Relaxed structures: Ia-3 Lu2O3(110) on Fm-3m PbSe(110)

2 cells of Lu2O3(110) on 6 of PbSe(110), with [001] along [1-1-1]; the film is strained by +4.0% and +4.0% in the plane and −3.0% along its normal. The learned potential PET-MAD placed the film on the substrate, for up to three pairs of terminations. DFT then relaxed up to 6 Å on each side of the interface, with the rest of the substrate held and the rest of the film rigid, and the same atoms of each slab alone.

The strained slab of Ia-3 Lu2O3(110) alone (80 Lu and 120 O atoms), relaxed in r2SCAN+rVV10:
200
Lattice="8.6904 6.145 0 -8.6904 12.2901 0 0 0 30.24" pbc="T T F"
O 3.59 7.041 7.035
O -5.101 10.114 7.035
O 1.594 9.93 7.107
O -7.096 13.002 7.107
Lu -0.473 1.193 7.28
O -3.48 6.648 7.313
Lu -0.473 10.41 7.28
O -3.48 15.866 7.313
Lu -2.838 4.627 7.449
Lu 1.603 7.708 7.432
O 6.371 8.613 7.358
Lu -7.087 10.781 7.432
O -2.32 11.686 7.358
Lu -2.838 13.844 7.449
Lu 3.536 4.969 7.591
O 1.387 5.559 7.634
Lu -5.154 8.042 7.591
O -0.647 8.395 7.635
O 1.387 14.776 7.634
O -0.647 17.612 7.635
Lu 4.697 7.909 8.658
Lu -3.994 10.982 8.658
O -1.472 5.269 8.838
O -1.472 14.487 8.838
O 0.209 2.213 8.929
Lu -2.092 7.455 8.923
O 4.56 10.203 8.944
O 0.209 11.431 8.929
O -4.131 13.275 8.944
Lu -2.092 16.672 8.923
Lu 2.325 10.594 9.021
Lu -6.365 13.667 9.021
O 2.705 3.563 9.137
O 2.705 12.78 9.137
Lu 0.623 4.422 9.238
O 4.769 5.708 9.171
O 2.49 8.3 9.236
O -3.922 8.781 9.171
O -6.201 11.372 9.236
Lu 0.623 13.64 9.238
O 5.874 8.252 10.55
O -0.799 8.507 10.481
O -2.816 11.324 10.55
O -0.799 17.725 10.481
Lu -2.636 4.386 10.612
Lu -2.636 13.603 10.612
O 1.662 5.697 10.729
O 1.662 14.915 10.729
Lu -0.671 1.528 10.828
Lu 3.688 4.608 10.809
Lu -5.003 7.681 10.809
Lu -0.671 10.746 10.828
O -2.988 6.613 10.864
O -2.988 15.83 10.864
Lu 1.321 7.902 11.021
O 1.487 10.188 11.036
Lu -7.369 10.975 11.021
O -7.204 13.26 11.036
O -0.566 3.808 11.103
O -0.566 13.025 11.103
Lu 6.787 4.828 12.333
Lu -1.904 7.9 12.333
O 2.577 3.517 12.37
O 4.9 10.192 12.379
O 2.577 12.734 12.37
O -3.79 13.265 12.379
Lu 0.727 4.829 12.548
O 4.608 5.697 12.494
Lu 5.028 7.872 12.547
O -4.083 8.77 12.494
Lu -3.663 10.945 12.547
Lu 0.727 14.046 12.548
O 2.832 8.204 12.601
O -5.859 11.276 12.601
O 0.105 7.014 12.724
O 7.17 6.978 12.717
O -1.521 10.051 12.717
O 0.105 16.231 12.724
Lu 2.746 10.547 12.761
Lu -5.945 13.62 12.761
O -0.687 3.964 13.991
O -0.687 13.181 13.991
Lu 3.807 4.379 14.086
O -2.662 6.835 14.073
Lu -4.883 7.451 14.086
O -2.662 16.052 14.073
O 1.16 9.96 14.207
O -7.531 13.033 14.207
Lu -2.842 4.614 14.302
Lu 1.501 7.687 14.304
Lu -7.189 10.76 14.304
Lu -2.842 13.832 14.302
O 1.846 5.409 14.401
O 1.846 14.626 14.401
Lu -0.801 1.779 14.52
O 5.667 8.542 14.533
Lu -0.801 10.996 14.52
O -3.024 11.614 14.533
O 3.692 11.413 14.614
O -4.999 14.485 14.614
Lu 0.258 4.826 15.845
Lu 0.258 14.044 15.845
O 4.529 5.321 15.892
O -4.161 8.394 15.892
O 2.901 8.362 15.883
O -5.79 11.435 15.883
O 0.173 7.172 16.007
O 0.173 16.389 16.007
O 7.088 6.605 16.111
Lu -2.024 7.501 16.061
O -1.603 9.678 16.111
Lu 2.283 10.543 16.059
Lu -6.408 13.616 16.059
Lu -2.024 16.719 16.061
O 0.427 2.641 16.235
O -1.897 5.18 16.228
O 0.427 11.859 16.235
O -1.897 14.398 16.228
Lu 4.912 7.473 16.273
Lu -3.778 10.545 16.273
O 3.57 11.579 17.504
O -5.12 14.651 17.504
O 1.525 5.178 17.583
Lu 1.685 7.484 17.596
Lu -7.005 10.557 17.596
O 1.525 14.395 17.583
O 5.995 8.771 17.717
O -2.695 11.843 17.717
Lu -0.667 1.54 17.814
Lu 3.675 4.615 17.815
Lu -5.016 7.688 17.815
Lu -0.667 10.757 17.814
O 1.357 9.674 17.912
O -7.333 12.746 17.912
Lu -3.022 4.816 18.034
O -2.867 7.124 18.047
Lu -3.022 14.033 18.034
O -2.867 16.342 18.047
O 3.781 6.869 18.127
O -4.91 9.941 18.127
Lu 2.455 1.769 19.374
O 6.904 6.565 19.397
O 0.531 7.124 19.409
O -1.786 9.638 19.397
Lu 2.455 10.987 19.374
O 0.531 16.341 19.409
O 0.252 2.625 19.538
O 0.252 11.842 19.538
Lu 0.682 4.798 19.562
O -1.516 5.136 19.626
Lu 5.052 7.92 19.583
Lu -3.639 10.993 19.583
Lu 0.682 14.016 19.562
O -1.516 14.353 19.626
O 4.461 10.082 19.744
O -4.229 13.155 19.744
O 2.854 3.941 19.785
Lu -1.608 7.433 19.769
O 2.854 13.158 19.785
Lu -1.608 16.65 19.769
O 3.583 7.08 21.047
O 1.632 9.872 21.049
O -5.108 10.153 21.047
O -7.058 12.944 21.049
Lu -0.596 1.295 21.155
Lu -0.596 10.512 21.155
O -3.196 6.825 21.282
O -3.196 16.043 21.282
Lu 1.442 7.675 21.432
O 6.161 8.458 21.445
Lu -7.248 10.747 21.432
O -2.53 11.53 21.445
Lu -2.824 4.525 21.497
Lu -2.824 13.743 21.497
O 1.272 5.434 21.578
O 1.272 14.652 21.578
Lu 3.524 4.814 21.716
Lu -5.166 7.887 21.716
O -0.722 8.32 21.744
O -0.722 17.537 21.744
Lu 4.417 7.891 22.83
O 4.363 10.111 22.848
Lu -4.273 10.963 22.83
O -4.327 13.184 22.848
O 0.159 2.226 22.915
O 0.159 11.443 22.915
O -1.378 5.375 23.038
Lu -2.14 7.428 22.964
Lu 2.29 10.517 22.973
Lu -6.401 13.589 22.973
O -1.378 14.592 23.038
Lu -2.14 16.645 22.964
O 2.57 3.527 23.115
Lu 0.518 4.235 23.13
O 2.57 12.744 23.115
Lu 0.518 13.453 23.13
O 4.996 5.8 23.198
O -3.695 8.873 23.198
O 2.327 8.31 23.286
O -6.364 11.382 23.286
